Relaxed structures: Pnma YScO3(001) on F-43m ZnSe(110)

1 cell of YScO3(001) on 2 of ZnSe(110), with [100] along [001]; the film is strained by +1.2% and −1.2% in the plane and +0.1% along its normal. The learned potential PET-MAD placed the film on the substrate, for up to three pairs of terminations. DFT then relaxed up to 6 Å on each side of the interface, with the rest of the substrate held and the rest of the film rigid, and the same atoms of each slab alone.

The strained slab of Pnma YScO3(001) alone (42 O, 14 Sc and 14 Y atoms), relaxed in r2SCAN+rVV10:
70
Lattice="0 5.6447 0 -7.9828 0 0 0 0 32" pbc="T T F"
O -3.797 5.098 7.104
O -0.182 5.097 7.104
O -5.982 3.349 7.37
Y -1.989 0.411 7.824
Sc -7.929 3.239 7.89
Sc -4.036 3.24 7.89
Y -5.981 5.599 7.88
O -1.991 2.688 8.173
O -7.42 1.415 8.957
O -4.545 1.418 8.957
O -7.525 4.117 9.633
O -4.451 4.124 9.628
O -1.992 5.54 9.906
Y -5.983 2.696 10.43
Sc -7.958 0.257 10.591
Sc -4.006 0.258 10.589
Y -1.987 3.402 10.697
O -5.982 0.544 11.283
O -3.401 1.943 11.631
O -0.577 1.943 11.631
O -3.443 4.766 12.252
O -0.546 4.767 12.252
O -5.981 3.361 12.588
Y -1.993 0.56 13.179
Sc -7.975 3.041 13.289
Sc -3.983 3.042 13.289
Y -5.976 5.522 13.397
O -1.99 2.725 13.988
O -7.424 1.316 14.327
O -4.528 1.319 14.328
O -7.425 4.137 14.963
O -4.527 4.14 14.963
O -1.989 5.549 15.301
Y -5.974 2.699 15.893
Sc -7.976 0.219 16.001
Sc -3.985 0.217 16
Y -1.993 3.383 16.109
O -5.982 0.537 16.701
O -3.445 1.943 17.038
O -0.546 1.944 17.039
O -3.443 4.766 17.676
O -0.546 4.767 17.676
O -5.981 3.361 18.012
Y -1.993 0.56 18.603
Sc -7.975 3.041 18.713
Sc -3.983 3.042 18.714
Y -5.976 5.522 18.822
O -1.99 2.725 19.413
O -7.424 1.316 19.751
O -4.528 1.319 19.752
O -7.385 4.138 20.361
O -4.57 4.139 20.363
O -1.988 5.536 20.712
Y -5.977 2.683 21.303
Sc -3.963 0.179 21.412
Sc -0.011 0.177 21.409
Y -1.991 3.381 21.581
O -5.979 0.542 22.086
O -0.463 1.946 22.385
O -3.525 1.953 22.383
O -3.422 4.667 23.035
O -0.553 4.66 23.031
O -5.979 3.399 23.849
Y -1.983 0.473 24.1
Sc -3.93 2.837 24.129
Sc -0.042 2.836 24.125
Y -5.978 0.029 24.171
O -1.987 2.739 24.648
O -7.789 0.972 24.903
O -4.163 0.972 24.904
